Relaxed surfaces of ScTi2Ru3 (P-3m1)

Miller indices refer to the conventional cell with roughly a = 4.4 Å, c = 5.4 Å. A slab's termination, or an adsorbate's site, needn't be the most stable one. Unless it was free, the lattice is the bulk crystal's, which may come from another functional.

A (0001) slab (9 Ru, 3 Sc and 6 Ti atoms), relaxed in r2SCAN with the first 8 atoms held:
18
Lattice="4.3866 0 0 -2.1933 3.7989 0 0 0 30.1309" pbc="T T F"
Ru 2.193 1.266 11.891
Sc 0 0 12.845
Ru 0 2.533 13.799
Ti 2.193 1.266 14.657
Ru 0 0 15.542
Ti 0 2.533 16.428
Ru 2.193 1.266 17.286
Sc 0 0 18.24
Sc 0 0 7.466
Ru 0 2.533 8.513
Ti 2.193 1.266 9.273
Ru 0 0 10.118
Ti 0 2.533 11.036
Ru 0 2.533 19.203
Ti 2.193 1.266 20.075
Ru 0 0 20.972
Ti 0 2.533 21.734
Ru 2.193 1.266 22.438

A (01-12) slab (15 Ru, 5 Sc and 10 Ti atoms), relaxed in r2SCAN:
30
Lattice="4.3866 0 0 0 9.3184 0 0 0 23.7864" pbc="T T F"
Sc 0 9.309 7.315
Ru 2.193 1.602 7.6
Ti 0 3.129 7.645
Ru 2.193 4.686 7.622
Ti 0 6.172 7.616
Ru 2.193 7.651 7.643
Ti 2.193 9.312 9.616
Ru 0 1.501 9.722
Ru 0 4.673 9.678
Ti 2.193 6.224 9.691
Ru 0 7.777 9.664
Sc 2.193 3.09 9.75
Ru 2.193 7.783 11.831
Ti 0 9.314 11.828
Ru 2.193 1.536 11.893
Sc 0 6.195 11.893
Ti 0 3.076 11.958
Ru 2.193 4.607 11.955
Sc 2.193 9.3 14.036
Ru 0 1.571 14.065
Ru 0 4.613 14.122
Ti 2.193 6.166 14.095
Ru 0 7.717 14.109
Ti 2.193 3.078 14.171
Ru 2.193 4.739 16.144
Ti 0 9.261 16.142
Ru 2.193 1.47 16.186
Ti 0 6.218 16.17
Ru 2.193 7.704 16.164
Sc 0 3.081 16.472

A (11-20) slab (15 Ru, 5 Sc and 10 Ti atoms), relaxed in r2SCAN:
30
Lattice="5.3948 0 0 0 7.5979 0 0 0 23.6733" pbc="T T F"
Sc 0 3.799 7.289
Ru 0.987 1.218 7.566
Ti 3.563 1.253 7.579
Ru 2.697 3.799 7.588
Ti 1.832 6.344 7.579
Ru 4.408 6.38 7.566
Ru 4.464 2.538 9.629
Ti 1.776 2.556 9.611
Ti 3.619 5.041 9.611
Ru 0.931 5.059 9.629
Sc 0 0 9.684
Ru 2.697 0 9.673
Ru 0.957 1.27 11.837
Ti 3.565 1.291 11.837
Sc 0 3.799 11.837
Ru 2.697 3.799 11.837
Ti 1.83 6.306 11.837
Ru 4.438 6.327 11.837
Sc 0 0 13.99
Ru 2.697 0 14.001
Ru 4.464 2.538 14.045
Ru 0.931 5.059 14.045
Ti 1.776 2.556 14.063
Ti 3.619 5.041 14.063
Ru 0.987 1.218 16.107
Ti 3.563 1.253 16.094
Ru 2.697 3.799 16.085
Ti 1.832 6.344 16.094
Ru 4.408 6.38 16.107
Sc 0 3.799 16.384

A (10-10) slab (12 Ru, 4 Sc and 8 Ti atoms), relaxed in r2SCAN with the first 8 atoms held:
24
Lattice="4.3866 0 0 0 5.3948 0 0 0 28.8294" pbc="T T F"
Ti 2.193 1.812 12.515
Ru 2.193 4.441 12.515
Sc 0 0 13.782
Ru 0 2.697 13.782
Ru 2.193 0.954 15.048
Ti 2.193 3.583 15.048
Ti 0 1.812 16.314
Ru 0 4.441 16.314
Ru 2.193 1.098 7.599
Ti 2.193 3.48 7.595
Ti 0 1.755 8.676
Ru 0 4.371 8.663
Sc 2.193 0.012 9.975
Ru 2.193 2.711 9.996
Ru 0 0.96 11.238
Ti 0 3.579 11.237
Ru 2.193 2.69 17.589
Sc 2.193 5.392 17.59
Ru 0 0.911 18.856
Ti 0 3.599 18.863
Ti 2.193 1.861 20.072
Ru 2.193 4.515 20.123
Ru 0 2.706 21.131
Sc 0 0.025 21.417

A (01-11) slab (30 Ru, 10 Sc and 20 Ti atoms), relaxed in r2SCAN:
60
Lattice="4.3866 0 0 0 13.1964 0 0 0 30.4305" pbc="T T F"
Ru 0 2.481 7.675
Ti 2.193 3.633 8.192
Ti 0 10.082 8.249
Ru 0 5.102 8.642
Ru 2.193 11.459 8.649
Sc 2.193 6.73 8.764
Sc 0 13.191 8.831
Ru 2.193 1.478 9.484
Ru 0 8.13 9.587
Ti 0 2.917 10.055
Ti 2.193 9.499 10.135
Ru 2.193 4.416 10.542
Ru 0 10.976 10.577
Ti 0 5.87 11.018
Ti 2.193 12.432 11.019
Ru 0 0.653 11.557
Ru 2.193 7.242 11.604
Sc 2.193 2.18 12.096
Sc 0 8.767 12.176
Ru 0 3.705 12.594
Ru 2.193 10.284 12.619
Ti 2.193 5.144 13.14
Ti 0 11.742 13.135
Ru 2.193 13.18 13.637
Ru 0 6.578 13.686
Ti 0 1.447 14.162
Ti 2.193 8.026 14.221
Ru 2.193 2.871 14.716
Ru 0 9.465 14.759
Sc 0 4.375 15.215
Sc 2.193 10.973 15.215
Ru 2.193 5.878 15.714
Ru 0 12.48 15.672
Ti 2.193 0.723 16.209
Ti 0 7.302 16.268
Ru 0 2.171 16.745
Ru 2.193 8.765 16.793
Ti 2.193 3.605 17.291
Ti 0 10.204 17.295
Ru 0 5.044 17.837
Ru 2.193 11.662 17.811
Sc 2.193 6.569 18.334
Sc 0 13.178 18.254
Ru 2.193 1.507 18.827
Ru 0 8.096 18.874
Ti 0 2.879 19.413
Ti 2.193 9.513 19.412
Ru 2.193 4.333 19.888
Ru 0 10.969 19.854
Ti 2.193 12.447 20.295
Ti 0 5.832 20.375
Ru 0 0.619 20.844
Ru 2.193 7.271 20.947
Sc 0 8.754 21.599
Sc 2.193 2.019 21.667
Ru 0 3.647 21.788
Ru 2.193 10.487 21.781
Ti 2.193 5.116 22.238
Ti 0 11.864 22.182
Ru 0 6.268 22.756

A (10-12) slab (15 Ru, 5 Sc and 10 Ti atoms), relaxed in r2SCAN:
30
Lattice="4.3866 0 0 0 9.3184 0 0 0 25.1863" pbc="T T F"
Ti 2.193 0.752 7.637
Ru 0 5.975 7.775
Sc 0 3.19 8.062
Ru 2.193 7.817 8.304
Ru 0 0.543 8.862
Ti 2.193 5.236 8.969
Ru 2.193 2.625 9.577
Ti 0 7.295 9.673
Ru 0 4.64 10.356
Sc 2.193 0.028 10.478
Ti 0 2.113 11.096
Ru 2.193 6.726 11.117
Ti 2.193 4.155 11.809
Ru 0 8.877 11.959
Ru 2.193 1.587 12.593
Sc 0 6.247 12.593
Ru 0 3.616 13.227
Ti 2.193 8.338 13.377
Ti 0 1.062 14.09
Ru 2.193 5.767 14.069
Sc 2.193 3.147 14.708
Ru 0 7.853 14.83
Ti 0 5.199 15.513
Ru 2.193 0.55 15.609
Ti 2.193 7.257 16.217
Ru 0 2.631 16.325
Ru 2.193 4.677 16.882
Sc 0 9.303 17.124
Ru 0 6.518 17.412
Ti 2.193 2.423 17.549

A (12-32) slab (27 Ru, 9 Sc and 18 Ti atoms), relaxed in r2SCAN:
54
Lattice="6.9532 0 0 1.4183 10.2011 0 0 0 25.0911" pbc="T T F"
Sc 1.429 10.156 7.403
Ru 4.636 1.578 7.7
Ti 2.742 3.332 7.678
Ru 0.786 5.269 7.694
Ti 5.685 6.844 7.687
Ru 3.48 8.509 7.652
Sc 5.614 3.912 8.566
Ru 0.793 2.246 8.725
Ru 3.506 5.63 8.734
Ru 6.322 8.991 8.748
Ti 2.78 0.496 8.764
Ti 1.483 7.357 8.754
Ti 5.526 1.134 9.988
Ru 3.469 2.869 10.008
Ti 1.368 4.567 10.017
Ru 6.277 6.235 10.003
Ru 2.04 9.623 10.026
Sc 4.173 7.938 10.06
Ti 4.169 5.077 11.249
Ru 3.501 0.031 11.266
Sc 1.368 1.705 11.271
Ru 6.191 3.383 11.261
Ru 2.082 6.801 11.286
Ti 6.98 8.507 11.27
Ru 6.244 0.558 12.546
Ti 4.183 2.254 12.535
Ru 2.12 3.983 12.513
Sc 6.953 5.659 12.546
Ru 4.833 7.335 12.578
Ti 2.77 9.064 12.556
Ru 2.033 1.086 13.825
Ti 6.927 2.811 13.821
Ru 4.871 4.517 13.805
Ti 2.784 6.241 13.843
Ru 7.715 7.935 13.83
Sc 5.585 9.613 13.82
Sc 2.78 3.38 15.031
Ru 4.914 1.695 15.065
Ru 7.629 5.083 15.088
Ti 5.585 6.75 15.074
Ru 3.484 8.449 15.083
Ti 1.427 10.184 15.104
Ti 2.754 0.62 16.327
Ru 0.631 2.326 16.343
Ti 5.47 3.96 16.337
Ru 3.448 5.688 16.357
Ru 6.161 9.072 16.366
Sc 1.339 7.406 16.525
Ru 3.474 2.809 17.44
Ti 1.268 4.474 17.404
Ru 6.167 6.048 17.397
Ti 4.211 7.985 17.413
Ru 2.317 9.74 17.391
Sc 5.524 1.162 17.689

A (10-13) slab (42 Ru, 14 Sc and 28 Ti atoms), relaxed in r2SCAN:
84
Lattice="8.7733 0 0 2.1933 12.6092 0 0 0 26.2776" pbc="T T F"
Ru 8.771 0.928 7.663
Ti 2.197 11.212 7.833
Ti 6.579 11.01 7.934
Sc 6.562 5.748 8.237
Sc 2.207 5.77 8.231
Ru 2.183 8.519 8.274
Ru 6.588 8.571 8.275
Ru 2.098 3.103 8.707
Ru 6.676 3.11 8.71
Ti 2.106 0.382 8.895
Ti 6.669 0.377 8.897
Ru 4.376 10.407 9.02
Ru 8.782 10.419 9.017
Ti 4.375 7.726 9.379
Ti 8.784 7.726 9.395
Sc 4.387 2.36 9.681
Ru 4.386 5.075 9.661
Ru 8.771 5.083 9.676
Sc 8.774 2.362 9.924
Ru 6.579 12.22 10.058
Ru 2.194 12.218 10.181
Ti 2.192 9.545 10.446
Ti 6.581 9.526 10.479
Ru 2.196 6.872 10.681
Ru 6.576 6.871 10.678
Ti 2.217 4.206 10.948
Ti 6.556 4.196 10.962
Ru 2.214 1.553 11.284
Ru 6.56 1.554 11.297
Sc 4.401 11.463 11.55
Sc 8.759 11.47 11.559
Ru 4.385 8.771 11.736
Ru 8.775 8.775 11.739
Ti 4.385 6.117 11.998
Ti 8.774 6.107 11.992
Ru 4.388 3.438 12.285
Ru 8.771 3.45 12.337
Ti 4.389 0.812 12.581
Ti 8.77 0.781 12.636
Ru 2.191 10.749 12.931
Ru 6.582 10.75 12.93
Sc 2.193 8.05 13.139
Sc 6.58 8.05 13.139
Ru 6.577 5.35 13.348
Ru 2.195 5.352 13.347
Ti 2.196 2.71 13.641
Ti 6.577 2.679 13.696
Ru 2.196 0.041 13.941
Ru 6.578 0.053 13.993
Ti 4.386 9.993 14.285
Ti 8.775 9.983 14.28
Ru 4.385 7.325 14.539
Ru 8.775 7.329 14.541
Sc 4.401 4.631 14.719
Sc 8.759 4.637 14.727
Ru 4.407 1.937 14.981
Ru 8.752 1.938 14.994
Ti 2.17 11.894 15.33
Ti 6.604 11.904 15.316
Ru 2.19 9.228 15.596
Ru 6.584 9.229 15.599
Ti 2.195 6.555 15.832
Ti 6.579 6.574 15.798
Ru 2.193 3.882 16.097
Ru 6.581 3.88 16.22
Sc 2.193 1.129 16.353
Sc 6.58 1.131 16.596
Ru 4.389 11.017 16.602
Ru 8.774 11.025 16.616
Ti 4.375 8.374 16.882
Ti 8.784 8.375 16.899
Ru 4.378 5.681 17.261
Ru 8.784 5.693 17.257
Ti 4.297 3.114 17.38
Ti 8.861 3.109 17.383
Ru 0.095 0.388 17.571
Ru 4.291 0.381 17.568
Ru 6.572 7.529 18.003
Ru 2.204 7.581 18.004
Sc 2.18 10.33 18.047
Sc 6.598 10.352 18.041
Ti 6.581 5.09 18.344
Ti 2.19 4.889 18.445
Ru 2.196 2.563 18.615

A (10-14) slab (27 Ru, 9 Sc and 18 Ti atoms), relaxed in r2SCAN:
54
Lattice="4.3866 0 0 0 16.125 0 0 0 25.1707" pbc="T T F"
Sc 0 1.874 7.467
Ti 0 7.262 7.674
Ru 0 9.686 7.678
Ti 0 12.549 7.702
Ru 0 15.211 7.687
Ru 0 4.599 7.794
Ru 2.193 6.366 8.745
Ru 2.193 11.68 8.725
Sc 2.193 14.406 8.662
Ru 2.193 1.016 8.809
Ti 2.193 3.676 8.809
Ti 2.193 8.992 8.764
Ti 0 0.011 9.999
Ru 0 2.692 10.015
Ti 0 5.377 10.064
Ru 0 8.04 10.059
Sc 0 10.725 10.083
Ru 0 13.443 10.063
Ti 2.193 1.8 11.245
Ru 2.193 4.478 11.269
Sc 2.193 7.179 11.349
Ti 2.193 12.563 11.306
Ru 2.193 15.229 11.265
Ru 2.193 9.875 11.397
Ru 0 0.902 12.501
Ti 0 14.374 12.536
Sc 0 3.61 12.585
Ti 0 8.971 12.634
Ru 0 11.672 12.585
Ru 0 6.318 12.67
Sc 2.193 0.041 13.822
Ru 2.193 13.47 13.774
Ru 2.193 2.742 13.902
Ti 2.193 5.42 13.926
Ru 2.193 8.116 13.906
Ti 2.193 10.782 13.864
Ti 0 1.843 15.106
Ru 0 9.902 15.108
Sc 0 12.62 15.088
Ru 0 15.305 15.111
Ru 0 4.528 15.155
Ti 0 7.209 15.172
Ru 2.193 0.854 16.426
Ti 2.193 3.544 16.362
Ru 2.193 6.203 16.362
Ru 2.193 11.665 16.446
Ti 2.193 14.353 16.407
Sc 2.193 8.939 16.509
Ru 0 2.62 17.377
Ru 0 8.134 17.483
Ti 0 10.796 17.468
Ru 0 13.659 17.493
Ti 0 16.083 17.496
Sc 0 5.345 17.704

A (11-21) slab (36 Ru, 12 Sc and 24 Ti atoms), relaxed in r2SCAN:
72
Lattice="6.9532 0 0 1.3491 12.7272 0 0 0 27.0909" pbc="T T F"
Sc 1.347 12.695 7.498
Ru 3.749 3.683 8.021
Ru 7.863 9.926 8.02
Ti 2.917 1.192 8.261
Ti 6.984 7.5 8.322
Ru 3.382 11.516 8.543
Ru 6.09 5.117 8.65
Ti 5.518 2.454 8.934
Ti 2.769 8.751 8.878
Ru 6.223 12.687 9.128
Ru 2.022 6.322 9.166
Sc 1.378 3.687 9.301
Sc 5.556 10.055 9.329
Ru 0.736 1.073 9.799
Ru 4.896 7.426 9.825
Ti 4.145 4.87 10.191
Ti 1.389 11.173 10.172
Ru 3.459 2.268 10.521
Ru 7.608 8.608 10.531
Ti 4.118 12.405 10.843
Ti 6.929 6.022 10.859
Ru 3.435 9.853 11.137
Ru 6.238 3.5 11.161
Sc 5.577 0.884 11.538
Sc 2.765 7.259 11.532
Ru 6.267 11.01 11.839
Ru 2.101 4.643 11.853
Ti 1.402 2.12 12.175
Ti 5.557 8.47 12.164
Ru 4.853 5.893 12.549
Ru 2.071 12.262 12.531
Ti 4.167 3.333 12.874
Ti 1.372 9.691 12.877
Ru 3.447 0.775 13.19
Ru 7.595 7.135 13.195
Sc 4.158 10.897 13.532
Sc 6.946 4.538 13.559
Ru 6.309 1.932 13.901
Ru 3.509 8.3 13.896
Ti 2.78 5.745 14.214
Ti 6.937 12.102 14.217
Ru 6.252 9.542 14.542
Ru 2.081 3.174 14.56
Ti 1.4 0.588 14.916
Ti 5.547 6.965 14.927
Ru 2.05 10.793 15.238
Ru 4.837 4.425 15.252
Sc 4.179 1.824 15.553
Sc 1.386 8.176 15.559
Ru 4.866 11.936 15.93
Ru 0.716 5.582 15.954
Ti 6.986 3.03 16.248
Ti 4.176 9.414 16.232
Ru 6.296 0.44 16.57
Ru 3.497 6.827 16.56
Ti 2.762 4.262 16.919
Ti 6.96 10.565 16.9
Ru 2.066 1.635 17.292
Ru 6.208 8.009 17.266
Sc 5.548 5.381 17.762
Sc 2.773 11.748 17.79
Ru 2.129 9.113 17.925
Ru 4.881 2.748 17.963
Ti 4.237 0.254 18.157
Ti 1.382 6.684 18.213
Ru 5.015 10.318 18.441
Ru 0.769 3.919 18.548
Ti 6.838 1.516 18.83
Ti 4.12 7.935 18.769
Ru 3.241 5.509 19.071
Ru 7.356 11.752 19.07
Sc 2.805 2.74 19.592

A (11-22) slab (21 Ru, 7 Sc and 14 Ti atoms), relaxed in r2SCAN:
42
Lattice="6.9532 0 0 0 7.5979 0 0 0 27.3107" pbc="T T F"
Ru 0.966 4.996 7.743
Ti 1.489 2.622 8.185
Sc 5.571 3.788 8.449
Ru 1.875 7.561 8.676
Ru 6.443 1.392 9.231
Ti 2.747 5.042 9.229
Ru 3.429 2.598 9.669
Ti 0.055 6.324 9.743
Sc 4.205 0.036 10.066
Ru 0.691 3.809 10.3
Ru 4.932 5.068 10.807
Ti 1.411 1.246 10.856
Ti 5.591 2.517 11.383
Ru 2.096 6.34 11.369
Ru 6.262 7.583 11.945
Sc 2.815 3.79 11.989
Ru 3.559 1.24 12.529
Ti 6.947 5.068 12.528
Ru 0.674 2.529 13.066
Ti 4.211 6.348 13.063
Sc 1.418 0 13.655
Ru 4.895 3.799 13.655
Ti 5.579 1.25 14.247
Ru 2.162 5.069 14.245
Ti 2.843 2.53 14.783
Ru 6.231 6.358 14.782
Sc 0.022 3.808 15.321
Ru 3.528 0.015 15.366
Ru 0.741 1.258 15.942
Ti 4.199 5.081 15.927
Ru 4.858 2.53 16.504
Ti 1.426 6.352 16.455
Ru 2.145 3.789 17.011
Sc 5.585 7.562 17.245
Ti 2.782 1.274 17.568
Ru 6.36 5 17.641
Ti 0.09 2.556 18.082
Ru 3.347 6.206 18.08
Ru 0.961 0.037 18.635
Sc 4.218 3.81 18.861
Ti 1.348 4.976 19.126
Ru 1.871 2.602 19.568

A (20-21) slab (36 Ru, 12 Sc and 24 Ti atoms), relaxed in r2SCAN:
72
Lattice="8.7733 0 0 2.1933 11.4389 0 0 0 25.65" pbc="T T F"
Ru 8.773 2.375 7.73
Ti 2.164 7.433 7.979
Ti 6.604 7.456 7.997
Sc 8.764 5.02 8.209
Ru 2.262 0.558 8.283
Ru 6.509 0.556 8.28
Sc 4.394 5.12 8.291
Ru 2.191 9.556 8.747
Ru 6.582 9.678 8.773
Ti 6.636 2.845 8.972
Ti 2.135 2.85 8.97
Ru 4.397 7.591 9.234
Ru 8.761 7.6 9.244
Ti 4.386 0.874 9.521
Ti 8.774 0.836 9.56
Ru 2.19 5.594 9.745
Ru 6.582 5.598 9.752
Sc 4.392 10.151 10.122
Sc 8.768 10.154 10.125
Ru 4.387 3.371 10.318
Ru 8.773 3.387 10.392
Ti 2.189 8.063 10.83
Ti 6.585 8.078 10.832
Ru 2.194 1.275 11.073
Ru 6.58 1.278 11.068
Ti 4.388 5.966 11.302
Ti 8.772 5.955 11.299
Ru 2.195 10.62 11.683
Ru 6.578 10.632 11.668
Sc 2.205 3.836 11.874
Sc 6.568 3.837 11.878
Ru 4.387 8.426 12.24
Ru 8.772 8.432 12.247
Ti 4.387 1.696 12.516
Ti 8.774 1.706 12.524
Ru 2.192 6.37 12.825
Ru 6.581 6.373 12.825
Ti 4.386 11.046 13.134
Ti 8.773 11.036 13.126
Ru 4.386 4.317 13.41
Ru 8.774 4.311 13.403
Sc 2.205 8.906 13.772
Sc 6.568 8.906 13.776
Ru 2.195 2.11 13.982
Ru 6.578 2.123 13.967
Ti 4.385 6.777 14.348
Ti 8.775 6.787 14.351
Ru 4.386 0.029 14.577
Ru 8.773 0.026 14.582
Ti 2.188 4.665 14.818
Ti 6.585 4.68 14.82
Ru 4.386 9.372 15.332
Ru 8.774 9.356 15.258
Sc 4.381 2.591 15.528
Sc 8.778 2.588 15.525
Ru 2.191 7.145 15.898
Ru 6.583 7.149 15.905
Ti 2.194 0.43 16.129
Ti 6.58 0.468 16.09
Ru 8.786 5.142 16.406
Ru 4.376 5.151 16.416
Ti 2.137 9.898 16.678
Ti 6.639 9.892 16.679
Ru 2.191 3.064 16.877
Ru 6.582 3.186 16.903
Ru 4.318 0.746 17.367
Ru 8.844 0.748 17.37
Sc 4.379 7.623 17.359
Sc 8.783 7.723 17.44
Ti 2.169 5.286 17.653
Ti 6.609 5.31 17.671
Ru 8.773 10.367 17.919
